Relaxed point defects in Zn2SnO4 (P4122)

Each is one defect in a periodic cell, named by the atoms that it adds and removes. Nearby atoms may have rearranged, and its site needn't be the most stable one. Unless it was free, the lattice is the bulk crystal's, which may come from another functional.

One O vacancy (O63Sn16Zn32, charge +2), loosely relaxed in r2SCAN+rVV10:
111
Lattice="6.1153 6.1153 -8.5886 6.1153 -6.1153 -8.5886 -6.1153 6.1153 -8.5886" pbc="T T T"
O 6.065 4.547 -23.558
Zn 4.736 6.095 -23.616
O 4.551 3.197 -21.546
Sn 3.062 4.687 -21.475
Zn 6.108 4.739 -21.469
O 4.557 6.061 -21.528
O 7.693 3.205 -21.405
Sn 7.544 3.041 -19.359
O 2.925 4.54 -19.404
O 6.176 4.548 -19.365
O 2.918 1.553 -19.259
O 6.159 1.565 -19.256
O 9.034 1.555 -19.252
O 2.926 7.685 -19.249
Zn 4.562 4.566 -18.255
O 1.58 2.902 -17.265
O 7.694 2.921 -17.278
O 1.581 9.021 -17.25
O 7.659 0.077 -17.215
Sn 3.04 1.391 -17.207
Zn 6.113 1.409 -17.172
Sn 9.182 1.416 -17.182
O 1.574 6.163 -17.233
Zn 0.002 7.472 -17.174
Sn 3.062 7.544 -17.188
O 4.57 0.065 -17.114
O 10.671 0.057 -17.113
O 4.529 2.937 -17.036
O 4.562 6.138 -17.044
Zn 1.527 4.549 -16.14
Zn 1.553 10.662 -16.092
Zn 4.765 -0.034 -15.051
O -0.057 1.537 -15.094
O 3.117 1.499 -15.111
O 9.306 1.583 -15.115
O 6.058 1.668 -15.067
O -0.057 7.665 -15.093
O 3.174 7.712 -15.11
O 3.212 -1.565 -14.955
O 6.08 -1.56 -14.98
O 9.32 -1.573 -14.953
Sn 4.514 2.937 -14.985
Sn -1.406 3.037 -15.019
O -0.033 4.54 -14.963
Zn -1.352 6.116 -15.025
Zn 4.568 6.223 -14.979
Sn -1.423 9.168 -15.017
O 3.259 4.565 -14.942
Zn 1.53 7.688 -13.956
Zn 1.492 1.524 -13.92
Zn 7.698 1.572 -13.938
O 4.553 -2.911 -12.971
O 4.56 -0.032 -12.966
O -1.586 3.197 -12.962
O 4.601 3.251 -12.977
O 4.573 6.047 -12.964
Sn 3.067 -1.421 -12.889
Zn 6.126 -1.366 -12.886
Zn -0.014 4.754 -12.877
O -1.581 6.06 -12.943
O 7.69 -2.922 -12.811
O 1.559 -0.068 -12.81
O 7.682 -0.046 -12.837
O 1.6 3.193 -12.805
O 7.621 3.243 -12.813
Sn 3.035 4.709 -12.844
O 1.557 6.073 -12.827
Zn 6.065 4.75 -12.693
Zn -1.55 1.549 -11.814
Zn 4.571 1.528 -11.781
Zn -1.55 7.672 -11.82
O 2.921 -1.576 -10.813
O 6.187 -1.56 -10.806
Zn 1.365 0.005 -10.754
O 2.919 4.546 -10.8
O -3.208 4.55 -10.823
O 0.053 4.556 -10.801
O 6.175 -4.565 -10.687
Sn 7.55 -3.063 -10.75
Zn 7.505 -0.004 -10.744
O 0.05 1.555 -10.671
O 2.925 1.587 -10.664
O 6.179 1.555 -10.677
Sn 1.415 3.055 -10.729
Sn 7.55 3.052 -10.717
O 6.168 4.551 -10.716
Zn 1.349 6.118 -10.713
Zn 4.594 -1.559 -9.696
Zn -1.555 4.558 -9.67
Zn 4.542 4.555 -9.612
O 1.57 0.081 -8.658
O 1.564 2.92 -8.665
Zn 6.115 -4.756 -8.593
Zn -0.007 1.372 -8.581
Sn 3.074 1.469 -8.597
O -4.562 6.149 -8.647
O 4.524 -3.178 -8.502
O 4.525 0.036 -8.535
O -1.562 2.911 -8.511
O 4.564 2.914 -8.498
Zn 2.075 -1.546 -7.869
Zn 1.577 4.567 -7.518
O -0.089 1.509 -6.485
O 3.195 1.568 -6.529
O 3.231 -1.574 -6.363
Sn -1.418 3.073 -6.448
Zn 1.555 1.559 -5.382
Sn 3.045 -1.428 -4.299
O 1.497 -0.099 -4.299
Zn -1.553 1.589 -3.213
Zn 1.383 -0.001 -2.137

One O vacancy (O63Sn16Zn32, charge +1, atomic moments summing to 0.7 μB), loosely relaxed in r2SCAN+rVV10:
111
Lattice="6.1153 6.1153 -8.5886 6.1153 -6.1153 -8.5886 -6.1153 6.1153 -8.5886" pbc="T T T"
Zn 4.753 6.105 -23.617
O 4.55 3.191 -21.546
Sn 3.063 4.681 -21.475
Zn 6.12 4.75 -21.476
O 4.557 6.058 -21.528
O 7.693 3.201 -21.407
Zn 4.559 7.662 -20.399
Sn 7.54 3.041 -19.357
O 2.922 4.541 -19.409
O 6.183 4.555 -19.383
O 6.167 1.553 -19.27
O 9.039 1.563 -19.251
O 2.913 1.554 -19.239
O 2.919 7.684 -19.245
Zn 4.566 4.561 -18.266
O 1.573 2.917 -17.262
O 7.692 2.908 -17.278
O 1.578 9.028 -17.251
O 1.58 0.063 -17.209
O 7.676 0.056 -17.23
Zn 0.009 1.364 -17.177
Sn 3.071 1.441 -17.16
Zn 6.112 1.37 -17.181
Sn 9.183 1.411 -17.185
O 1.561 6.168 -17.238
Sn 3.057 7.541 -17.181
O 4.557 0.057 -17.109
O 10.68 0.052 -17.118
O 4.561 2.924 -17.116
O 4.552 6.144 -17.073
Zn 1.535 4.558 -16.117
O -0.034 1.548 -15.087
O 3.247 1.641 -15.094
O 6.09 1.587 -15.091
O 9.323 1.571 -15.116
O -0.06 7.664 -15.09
O 3.183 7.7 -15.109
O 3.211 -1.559 -14.952
O 6.067 -1.56 -14.973
O 9.32 -1.574 -14.952
Zn 4.756 0.018 -15.025
Sn -1.402 3.037 -15.017
Sn 4.746 3.131 -15.041
O -0.054 4.552 -14.964
Zn -1.369 6.115 -15.024
Zn 4.601 6.165 -14.99
Sn -1.425 9.168 -15.02
O -0.05 10.661 -14.972
O 3.18 4.587 -14.941
Zn 7.694 1.549 -13.953
Zn 1.582 1.559 -13.966
Zn 1.539 7.673 -13.957
O 4.55 -2.92 -12.968
O -1.596 3.193 -12.96
Sn 3.068 -1.425 -12.888
Zn 6.124 -1.371 -12.885
O 4.563 -0.047 -12.939
O 4.563 3.231 -12.938
Sn 3.026 4.68 -12.87
Zn -0.024 4.751 -12.872
O 4.552 6.043 -12.949
O -1.597 6.055 -12.939
O 7.691 -2.928 -12.808
O 1.573 -0.05 -12.84
O 7.686 -0.057 -12.83
O 1.562 3.192 -12.794
O 7.632 3.213 -12.809
O 1.547 6.064 -12.822
Zn 6.055 4.727 -12.738
Zn 4.56 1.55 -11.8
Zn -1.562 7.666 -11.805
O 2.916 -1.577 -10.815
O 6.178 -1.566 -10.801
Zn 1.37 0.009 -10.767
O -3.211 4.545 -10.821
O 2.904 4.542 -10.807
O 0.04 4.553 -10.792
O 6.178 -4.568 -10.682
Sn 7.548 -3.063 -10.744
Zn 7.495 -0.007 -10.743
O 0.044 1.55 -10.668
O 2.911 1.576 -10.658
O 6.17 1.553 -10.674
Sn 7.541 3.05 -10.722
Sn 1.406 3.053 -10.726
O 6.173 4.559 -10.729
Zn 1.36 6.108 -10.725
Zn 4.58 -1.56 -9.685
Zn -1.567 4.568 -9.658
Zn 4.535 4.553 -9.639
O 1.558 0.071 -8.652
O 1.556 2.917 -8.661
Zn -0.014 1.366 -8.58
Zn 6.112 1.358 -8.587
Sn 3.061 1.457 -8.595
O 4.529 -3.186 -8.501
O 4.524 0.041 -8.532
O -1.569 2.911 -8.511
O 4.551 2.914 -8.502
Zn 1.92 -1.561 -7.776
Zn -4.555 4.557 -7.505
Zn 1.563 4.565 -7.508
O -0.091 1.509 -6.486
O 3.19 1.567 -6.527
O 3.209 -1.586 -6.364
Sn -1.423 3.067 -6.448
Zn 1.546 1.55 -5.376
Sn 3.028 -1.439 -4.299
O 1.495 -0.102 -4.289
Zn -1.547 1.567 -3.216
Zn 1.396 -0.002 -2.123

One Zn vacancy (O64Sn16Zn31, charge -2), loosely relaxed in r2SCAN+rVV10:
111
Lattice="6.1153 6.1153 -8.5886 6.1153 -6.1153 -8.5886 -6.1153 6.1153 -8.5886" pbc="T T T"
Zn 4.905 6.138 -23.757
O 4.543 3.19 -21.544
Zn 6.108 4.751 -21.471
O 4.56 6.045 -21.542
O 7.689 3.192 -21.392
O 2.908 4.556 -19.415
O 6.159 4.552 -19.372
O 6.162 1.563 -19.291
O 9.021 1.571 -19.276
Sn 7.537 3.054 -19.322
O 2.939 7.678 -19.258
O 2.9 1.58 -19.231
Zn 4.526 4.526 -18.246
O 7.678 2.902 -17.274
O 1.667 3.016 -17.263
O 1.567 9.011 -17.271
O 7.677 0.09 -17.247
Sn 2.963 1.422 -17.155
Zn 6.114 1.39 -17.181
Sn 9.263 1.425 -17.209
O 1.565 6.184 -17.23
Sn 3.065 7.546 -17.19
O 4.552 0.091 -17.113
O 4.549 2.902 -17.086
O 4.554 6.166 -17.127
Zn 1.556 4.565 -16.103
Zn 1.556 10.669 -16.112
O 3.209 1.573 -15.087
O 6.068 1.564 -15.07
O 9.329 1.579 -15.131
Sn -1.376 3.037 -15.077
O -0.07 7.665 -15.08
O 3.196 7.692 -15.12
Zn 4.748 0.009 -15.045
Sn 4.695 3.056 -15.037
O -0.045 4.582 -14.97
O 6.072 4.554 -14.988
Zn -1.395 6.1 -15.029
Zn 4.747 6.11 -15.036
Sn -1.445 9.167 -15.017
O -0.031 10.621 -14.957
O 3.204 -1.572 -14.95
O -0.047 1.568 -14.903
O 3.207 4.551 -14.947
Zn 7.714 1.561 -13.993
Zn 1.545 7.671 -13.963
Zn 1.58 1.563 -13.933
O 4.539 -2.905 -12.987
O -1.567 3.225 -12.973
O 4.541 3.192 -12.967
O 4.543 6.053 -12.959
Sn 3.059 -1.432 -12.888
Zn 6.13 -1.371 -12.889
Sn 9.174 -1.425 -12.891
O 4.556 -0.056 -12.939
Zn -0.016 4.743 -12.882
Sn 3.056 4.684 -12.884
Zn 6.122 4.752 -12.887
O -1.566 6.074 -12.926
O 7.68 -2.89 -12.798
O 1.572 -0.063 -12.813
O 7.681 -0.041 -12.845
O 1.576 3.21 -12.785
O 7.686 3.19 -12.815
O 1.558 6.059 -12.832
Zn -1.541 1.562 -11.875
Zn 4.57 1.555 -11.808
Zn -1.6 7.676 -11.779
Zn 4.535 7.678 -11.839
O 2.908 -1.564 -10.825
O 6.159 -1.534 -10.801
Sn 7.559 3.052 -10.754
O -3.189 4.516 -10.825
O 2.909 4.543 -10.822
O 6.146 4.507 -10.814
O 0.044 4.56 -10.777
Sn 7.49 -3.079 -10.693
Zn 1.367 -0.006 -10.736
Zn 7.509 -0.015 -10.742
O 6.185 1.549 -10.69
O 0.053 1.56 -10.687
O 2.918 1.576 -10.651
Sn 1.419 3.065 -10.729
Zn 1.367 6.124 -10.726
Zn 4.558 -1.554 -9.667
Zn 4.558 4.555 -9.661
Zn -1.587 4.605 -9.647
O 1.568 2.921 -8.668
O -4.478 6.062 -8.667
O 1.56 0.052 -8.645
Zn -0.001 1.364 -8.591
Sn 3.051 1.43 -8.58
Zn 6.115 1.371 -8.591
O 4.449 -3.102 -8.506
O 4.549 0.067 -8.541
O -1.568 2.922 -8.515
O 4.547 2.897 -8.5
O 4.474 6.062 -8.515
Zn 1.588 -1.589 -7.527
Zn 1.586 4.603 -7.536
O -0.055 1.561 -6.496
O 3.174 1.562 -6.512
Sn -1.422 3.065 -6.454
O 3.206 -1.56 -6.358
O 3.187 4.515 -6.359
O -0.046 4.56 -6.406
Zn 1.537 1.563 -5.308
Sn 3.055 -1.425 -4.294
O 1.555 -0.07 -4.23
O 0.046 1.568 -2.28
Zn 1.213 0.024 -2.016

One Zn vacancy (O64Sn16Zn31, charge -1, atomic moments summing to 0.9 μB), loosely relaxed in r2SCAN+rVV10:
111
Lattice="6.1153 6.1153 -8.5886 6.1153 -6.1153 -8.5886 -6.1153 6.1153 -8.5886" pbc="T T T"
Zn 4.884 6.144 -23.73
O 4.561 6.051 -21.555
O 4.542 3.193 -21.544
Zn 6.109 4.751 -21.474
O 7.688 3.192 -21.398
O 2.909 4.553 -19.417
O 6.159 4.552 -19.379
O 6.163 1.559 -19.279
O 9.025 1.571 -19.266
Sn 7.533 3.057 -19.333
O 2.94 7.677 -19.261
O 2.896 1.577 -19.225
Zn 4.533 4.54 -18.255
O 7.663 2.898 -17.269
O 1.661 3.016 -17.267
O 1.569 9.011 -17.271
O 7.683 0.096 -17.232
Zn 6.114 1.403 -17.18
Sn 2.975 1.46 -17.154
Sn 9.253 1.46 -17.207
O 1.565 6.185 -17.235
Sn 3.068 7.541 -17.19
O 4.546 0.097 -17.128
O 4.567 2.899 -17.092
O 4.556 6.163 -17.125
Zn 1.557 4.574 -16.104
Zn 1.555 10.64 -16.1
O 3.205 1.57 -15.096
O 6.066 1.559 -15.082
O 9.334 1.577 -15.136
Sn -1.372 3.044 -15.07
O -0.07 7.666 -15.081
O 3.197 7.691 -15.12
O 3.201 -1.569 -14.955
O 6.058 -1.551 -14.996
Zn 4.74 0.009 -15.035
Sn 4.695 3.057 -15.028
O 3.207 4.545 -14.95
O -0.043 4.581 -14.97
O 6.07 4.552 -14.981
Zn -1.395 6.103 -15.028
Zn 4.745 6.11 -15.036
Sn -1.445 9.163 -15.018
O -0.041 10.633 -14.97
O -0.045 1.561 -14.931
Zn 7.71 1.56 -13.991
Zn 1.548 7.667 -13.967
Zn 1.575 1.559 -13.928
O 4.537 -2.907 -12.986
O -1.566 3.223 -12.974
O 4.542 3.191 -12.962
O 4.544 6.05 -12.956
Sn 3.059 -1.43 -12.885
Zn 6.126 -1.369 -12.888
Sn 9.171 -1.422 -12.893
O 4.553 -0.055 -12.94
Sn -3.057 4.693 -12.878
Zn -0.012 4.746 -12.882
Sn 3.055 4.683 -12.887
Zn 6.121 4.751 -12.885
O -1.566 6.073 -12.924
O 7.679 -2.893 -12.796
O 1.57 -0.065 -12.816
O 7.68 -0.041 -12.848
O 1.577 3.208 -12.787
O 7.687 3.193 -12.816
O 1.561 6.061 -12.832
Zn -1.537 1.562 -11.869
Zn 4.568 1.551 -11.803
Zn -1.596 7.675 -11.782
Zn 4.54 7.675 -11.845
O 2.907 -1.571 -10.821
O 6.158 -1.535 -10.801
Sn 7.559 3.047 -10.753
O -3.19 4.521 -10.818
O 2.913 4.546 -10.817
O 6.156 4.517 -10.801
O 0.056 4.564 -10.776
Sn 7.487 -3.072 -10.699
Zn 1.368 -0.006 -10.736
Zn 7.509 -0.013 -10.744
O 0.053 1.559 -10.686
O 2.918 1.576 -10.651
O 6.185 1.55 -10.689
Sn 1.421 3.06 -10.73
Zn 1.375 6.124 -10.737
Zn 4.558 -1.544 -9.667
Zn 4.56 4.525 -9.673
Zn -1.57 4.587 -9.66
O 1.569 2.923 -8.667
O -4.457 6.05 -8.669
O 1.558 0.047 -8.646
Zn -0.001 1.362 -8.59
Sn 3.047 1.425 -8.581
Zn 6.115 1.368 -8.59
O 4.453 -3.101 -8.503
O 4.549 0.068 -8.537
O -1.569 2.923 -8.516
O 4.545 2.896 -8.5
O 4.454 6.05 -8.514
Zn 1.581 -1.577 -7.518
Zn 1.57 4.587 -7.522
O -0.055 1.559 -6.497
O 3.174 1.562 -6.51
Sn -1.422 3.06 -6.454
O 3.205 -1.564 -6.355
O 3.189 4.52 -6.364
Zn 1.535 1.562 -5.314
O 1.554 -0.064 -4.218
O 0.043 1.561 -2.252
Zn 1.231 0.029 -2.041

One Sn vacancy (O64Sn15Zn32, charge -4), loosely relaxed in r2SCAN+rVV10:
111
Lattice="6.1153 6.1153 -8.5886 6.1153 -6.1153 -8.5886 -6.1153 6.1153 -8.5886" pbc="T T T"
Zn 4.742 6.12 -23.642
O 6.047 4.544 -23.53
O 4.543 3.211 -21.564
Zn 6.114 4.75 -21.472
O 4.543 6.061 -21.532
O 7.693 3.193 -21.384
Zn 4.551 7.674 -20.412
O 6.198 1.566 -19.352
O 2.939 4.587 -19.408
O 6.194 4.58 -19.408
O 9.047 1.58 -19.259
Sn 7.551 3.066 -19.315
Sn 1.512 3.002 -19.222
O 2.921 7.675 -19.247
Zn 4.567 4.54 -18.252
O 7.68 0.09 -17.265
Zn 5.842 1.37 -17.295
O 7.732 2.956 -17.281
O 1.565 8.991 -17.266
Sn 9.173 1.449 -17.183
O 1.358 3.043 -17.234
O 1.551 6.185 -17.225
Sn 3.061 7.53 -17.18
O 10.665 0.089 -17.097
Zn 0.274 1.371 -17.069
O 4.758 3.041 -17.128
O 4.567 6.184 -17.136
Zn 1.549 4.541 -16.108
Zn 7.604 4.535 -16.097
Zn 4.536 0.051 -15.191
O 6.047 1.547 -15.097
O 9.303 1.581 -15.105
Sn 4.607 3.001 -15.141
O -0.063 7.687 -15.078
O 3.196 7.675 -15.113
O 9.284 -1.568 -14.961
O -0.08 1.566 -15.01
Sn -1.433 3.068 -15.045
O -0.077 4.581 -14.952
O 3.179 4.586 -14.953
Zn -1.389 6.126 -15.027
Zn 4.756 6.092 -15.035
Sn -1.445 9.186 -15.026
O 6.054 -1.579 -14.925
O 3.242 1.552 -14.911
O 6.031 4.538 -14.95
Zn 7.612 1.55 -13.999
Zn 1.601 1.557 -13.995
Zn 1.566 7.674 -13.95
O 4.523 -2.948 -12.964
O -1.576 3.194 -12.976
O 4.558 3.231 -12.975
O -1.563 6.053 -12.953
Sn 3.069 -1.433 -12.87
Zn 6.125 -1.379 -12.882
Sn 9.156 -1.433 -12.88
O 4.566 -0.093 -12.902
Sn 3.076 4.682 -12.892
Zn 6.107 4.734 -12.888
Zn 0.002 4.75 -12.886
O 4.541 6.082 -12.943
O 7.674 -2.883 -12.799
O 1.564 -0.063 -12.818
O 7.692 -0.033 -12.829
O 1.573 3.211 -12.797
O 7.709 3.166 -12.811
O 1.574 6.061 -12.83
Zn 4.565 1.571 -11.894
Zn -1.6 7.674 -11.776
O -3.164 4.477 -10.852
O -3.242 7.668 -10.861
O 2.938 -1.563 -10.805
O 6.2 -1.578 -10.821
O 0.071 4.544 -10.829
O 2.948 4.547 -10.812
O 6.177 4.537 -10.845
O 6.188 -4.568 -10.676
Zn 1.39 0.009 -10.744
Zn 7.477 -0.024 -10.736
O 0.065 1.571 -10.695
O 2.931 1.579 -10.659
O 6.159 1.553 -10.698
Sn 1.448 3.07 -10.746
Sn 7.537 3.056 -10.748
Zn 1.377 6.12 -10.72
Zn -4.535 6.165 -10.581
Zn 4.627 -1.578 -9.674
Zn -1.567 4.567 -9.671
Zn 4.641 4.639 -9.658
O 1.572 2.937 -8.675
O -4.727 5.967 -8.684
O 1.562 0.068 -8.641
Zn 0 1.387 -8.587
Sn 3.057 1.443 -8.593
Zn 6.117 1.388 -8.596
O 4.501 -3.16 -8.491
O 4.554 0.069 -8.541
O -1.562 2.876 -8.508
O 4.544 2.936 -8.507
O -1.388 5.967 -8.5
Zn -4.547 4.569 -7.512
Zn 1.474 4.641 -7.525
O -0.041 1.553 -6.485
O 3.186 1.579 -6.526
O 3.178 -1.563 -6.379
Sn -1.42 3.055 -6.438
O -2.949 4.476 -6.331
Zn 1.552 1.571 -5.289
Sn 3.047 -1.434 -4.312
O 1.55 -0.093 -4.282
Zn -1.491 1.551 -3.187

One Sn vacancy (O64Sn15Zn32, charge -3, atomic moments summing to 0.9 μB), loosely relaxed in r2SCAN+rVV10:
111
Lattice="6.1153 6.1153 -8.5886 6.1153 -6.1153 -8.5886 -6.1153 6.1153 -8.5886" pbc="T T T"
O 6.053 4.55 -23.555
Zn 4.738 6.123 -23.634
O 4.55 3.217 -21.57
Zn 6.116 4.748 -21.474
O 4.547 6.06 -21.536
O 7.692 3.188 -21.384
Zn 4.554 7.668 -20.41
O 2.941 4.596 -19.41
O 6.193 4.573 -19.408
O 6.187 1.556 -19.33
O 9.048 1.567 -19.253
Sn 7.55 3.058 -19.312
Sn 1.524 3.014 -19.222
O 2.921 7.684 -19.247
Zn 4.57 4.544 -18.248
O 7.646 0.088 -17.25
Zn 5.852 1.393 -17.278
O 7.724 2.938 -17.277
O 1.569 9.008 -17.269
Sn 9.174 1.439 -17.181
O 1.37 3.039 -17.235
O 1.548 6.19 -17.229
Sn 3.058 7.53 -17.18
O 10.702 0.088 -17.111
Zn 0.263 1.393 -17.085
O 4.745 3.038 -17.126
O 4.567 6.189 -17.131
Zn 1.544 4.545 -16.111
Zn 7.604 4.528 -16.1
Zn 1.568 10.651 -16.084
Zn 4.541 0.063 -15.131
O 6.033 1.539 -15.12
O 9.302 1.567 -15.11
Sn 4.592 3.013 -15.139
O -0.06 7.687 -15.083
O 3.197 7.684 -15.114
O 9.293 -1.563 -14.965
O 6.029 -1.545 -14.97
O -0.07 1.557 -15.032
Sn -1.433 3.058 -15.05
O -0.077 4.573 -14.952
O 3.174 4.595 -14.951
Zn -1.383 6.12 -15.03
Zn 4.76 6.094 -15.032
Sn -1.442 9.183 -15.029
O 3.235 1.554 -14.919
O 6.029 4.533 -14.949
Zn 7.604 1.548 -14.008
Zn 1.599 1.561 -13.984
Zn 1.564 7.668 -13.952
O 4.534 -2.945 -12.96
O -1.576 3.188 -12.978
O 4.561 3.234 -12.968
O -1.564 6.049 -12.954
Sn 3.071 -1.439 -12.861
Zn 6.129 -1.383 -12.887
Sn 9.156 -1.429 -12.88
O 4.567 -0.093 -12.905
Zn 0.001 4.749 -12.884
Sn 3.077 4.685 -12.892
Zn 6.104 4.731 -12.884
O 4.546 6.081 -12.934
O 7.671 -2.88 -12.803
O 1.564 -0.066 -12.819
O 7.687 -0.033 -12.838
O 1.566 3.217 -12.792
O 7.698 3.169 -12.814
O 1.57 6.06 -12.826
Zn 4.562 1.57 -11.888
Zn -1.598 7.677 -11.789
O -3.167 4.491 -10.852
O -3.234 7.67 -10.855
O 2.937 -1.571 -10.8
O 6.201 -1.581 -10.823
Sn 7.538 3.057 -10.756
O 0.064 4.549 -10.805
O 2.941 4.553 -10.806
O 6.205 4.57 -10.801
O 6.2 -4.577 -10.654
Zn 1.385 0.004 -10.742
Zn 7.473 -0.022 -10.739
O 0.062 1.57 -10.689
O 2.929 1.577 -10.659
O 6.159 1.56 -10.698
Sn 1.445 3.068 -10.743
Zn 1.381 6.124 -10.727
Zn -4.54 6.178 -10.642
Zn 4.627 -1.584 -9.672
Zn -1.568 4.534 -9.689
Zn 4.616 4.613 -9.664
O 1.574 2.93 -8.673
O -4.606 6.006 -8.665
O 1.56 0.06 -8.642
Zn 0.003 1.38 -8.585
Sn 3.058 1.429 -8.592
Zn 6.114 1.382 -8.598
O 4.509 -3.177 -8.497
O 4.557 0.061 -8.541
O -1.567 2.891 -8.504
O 4.544 2.931 -8.511
O -1.509 6.005 -8.519
Zn 1.503 4.612 -7.519
O -0.041 1.561 -6.485
O 3.189 1.578 -6.524
O 3.18 -1.572 -6.384
Sn -1.42 3.057 -6.428
O -2.947 4.491 -6.332
Zn 1.556 1.571 -5.294
Sn 3.045 -1.44 -4.324
O 1.549 -0.094 -4.279
Zn -1.485 1.55 -3.179

One interstitial O atom (O65Sn16Zn32, charge -2), loosely relaxed in r2SCAN+rVV10:
113
Lattice="6.1153 6.1153 -8.5886 6.1153 -6.1153 -8.5886 -6.1153 6.1153 -8.5886" pbc="T T T"
O 6.049 4.619 -23.59
Zn 4.713 6.206 -23.579
O 4.55 3.223 -21.58
Zn 6.113 4.764 -21.477
O 4.553 6.062 -21.511
O 7.667 3.182 -21.412
O 6.138 4.543 -19.399
O 2.947 4.589 -19.449
O 2.917 1.512 -19.285
Sn 7.5 3.03 -19.338
O 9.024 1.567 -19.217
O 2.933 7.703 -19.237
Zn 4.527 4.475 -18.226
O 2.129 3.112 -17.373
O 7.343 2.769 -17.316
O 1.554 0.11 -17.203
Zn 6.075 1.248 -17.226
Sn 3.133 1.399 -17.207
O 1.553 6.173 -17.243
Zn 0.013 7.489 -17.159
Sn 3.071 7.5 -17.175
O 1.594 9.035 -17.236
O 4.554 -0.039 -17.114
O 10.642 0.192 -17.131
Zn 0.02 1.411 -17.124
Sn 9.04 1.477 -17.12
O 4.677 2.827 -17.103
O 4.567 6.128 -17.13
Zn 1.379 4.48 -16.166
Sn -1.373 3.212 -15.198
O 3.23 1.533 -15.118
O 9.331 1.576 -15.067
Sn 4.742 3.03 -15.056
O 3.201 7.649 -15.112
O -0.046 7.737 -15.079
Sn -1.423 9.227 -15.053
O 9.305 -1.542 -14.961
Zn 4.74 -0.02 -14.995
O 6.074 1.493 -15.029
O -0.085 1.583 -14.984
O 3.24 4.513 -14.961
O 6.138 4.513 -15.003
Zn 4.785 6.051 -15.046
Zn -1.381 6.191 -14.938
O -0.016 4.716 -14.775
Zn 1.569 1.554 -13.971
Zn 7.7 1.578 -13.935
Zn 1.558 7.64 -13.949
O 4.535 -2.961 -12.962
O -1.564 3.204 -12.996
O 4.587 3.18 -12.97
Sn 3.057 -1.465 -12.863
Zn 6.126 -1.399 -12.889
Sn 9.171 -1.419 -12.894
O 4.549 -0.087 -12.925
Sn 3.085 4.661 -12.911
Zn 6.148 4.721 -12.907
O 4.586 6.043 -12.927
O -1.56 6.082 -12.855
O 7.709 -2.933 -12.788
O 1.576 -0.067 -12.842
O 7.675 -0.05 -12.843
O 1.623 3.167 -12.786
O 7.69 3.203 -12.764
Sn -3.025 4.68 -12.833
Zn -0.007 4.746 -12.808
O 1.62 6.054 -12.805
Zn -1.535 1.59 -11.851
Zn 4.578 1.539 -11.822
Zn 4.556 7.65 -11.773
Zn -1.577 7.711 -11.828
O 6.186 -1.532 -10.862
O 2.892 -1.596 -10.825
Zn 7.498 0.015 -10.752
O -3.188 4.534 -10.77
O 0.088 4.517 -10.766
O 2.946 4.527 -10.822
O 6.178 4.578 -10.751
O 0.056 7.601 -10.787
O 6.188 -4.531 -10.674
Sn 7.56 -3.026 -10.687
Zn 1.388 -0.042 -10.73
O 0.075 1.54 -10.688
O 2.948 1.548 -10.65
O 6.175 1.573 -10.672
Sn 1.466 3.025 -10.739
Sn 7.542 3.071 -10.709
Zn 1.425 6.099 -10.75
Zn -1.534 4.485 -9.666
Zn 4.554 4.649 -9.637
Zn 4.664 -1.643 -9.549
O 1.577 2.88 -8.671
O 1.587 0.021 -8.643
Zn 0.019 1.313 -8.59
Sn 3.076 1.407 -8.58
O 1.56 6.093 -8.647
O 4.591 0.091 -8.5
O -1.55 2.868 -8.496
O 4.532 2.967 -8.519
O 5.892 -2.765 -8.364
O 3.515 -2.722 -8.336
Zn 1.724 -1.693 -7.606
Zn 1.553 4.507 -7.507
Zn -4.553 4.581 -7.511
O -0.04 1.526 -6.487
O 3.199 1.622 -6.515
Sn -1.432 3.011 -6.426
O -2.916 4.514 -6.354
O -0.058 4.51 -6.38
O 3.212 -1.414 -6.25
Zn 1.57 1.528 -5.336
O 1.563 -0.07 -4.205
Zn 1.367 0.03 -2.15
